Relaxed surfaces of BiPdSe (P213)

Miller indices refer to the conventional cell with roughly a = 6.5 Å. A slab's termination, or an adsorbate's site, needn't be the most stable one. Unless it was free, the lattice is the bulk crystal's, which may come from another functional.

A (100) slab with CO added as an adsorbate (8 Bi, 1 C, 1 O, 8 Pd and 8 Se atoms), relaxed in RPBE with the first 16 atoms held:
26
Lattice="6.6034 0 0 0 6.6034 0 0 0 26.0582" pbc="T T F"
Bi 2.262 2.22 6.037
Se 0.728 5.671 6.081
Pd 6.468 3.304 6.884
Pd 3.024 6.402 7.083
Se 3.951 3.964 7.463
Bi 5.684 0.731 7.577
Bi 0.83 4.268 9.311
Se 2.461 0.932 9.387
Pd 3.36 3.357 10.054
Pd 0.052 0.219 10.204
Se 5.809 2.656 10.946
Bi 4.118 5.895 10.963
Bi 2.485 2.593 12.596
Se 0.794 5.957 12.612
Pd 6.552 3.521 13.354
Pd 3.244 0.055 13.504
Bi 5.77 0.975 14.2
Se 4.122 4.187 14.324
Bi 0.881 4.235 15.886
Se 2.698 0.831 16.033
Pd 0.229 0.218 16.66
Pd 3.532 3.383 16.737
Se 6.073 2.554 17.545
Bi 4.431 5.964 17.605
C 2.93 3.193 18.566
O 2.683 3.024 19.678

A (100) slab (8 Bi, 8 Pd and 8 Se atoms), relaxed in RPBE with the first 16 atoms held:
24
Lattice="6.6034 0 0 0 6.6034 0 0 0 26.0582" pbc="T T F"
Bi 2.262 2.22 6.037
Se 0.728 5.671 6.081
Pd 6.468 3.304 6.884
Pd 3.024 6.402 7.083
Se 3.951 3.964 7.463
Bi 5.684 0.731 7.577
Bi 0.83 4.268 9.311
Se 2.461 0.932 9.387
Pd 3.36 3.357 10.054
Pd 0.052 0.219 10.204
Se 5.809 2.656 10.946
Bi 4.118 5.895 10.963
Bi 2.485 2.593 12.596
Se 0.794 5.957 12.612
Pd 6.552 3.521 13.354
Pd 3.244 0.055 13.504
Se 4.14 4.232 14.171
Bi 5.773 0.967 14.252
Bi 0.922 4.03 15.979
Se 2.659 0.661 16.091
Pd 3.588 3.098 16.469
Pd 0.143 -0.001 16.673
Se 5.881 2.368 17.48
Bi 4.351 5.519 17.523
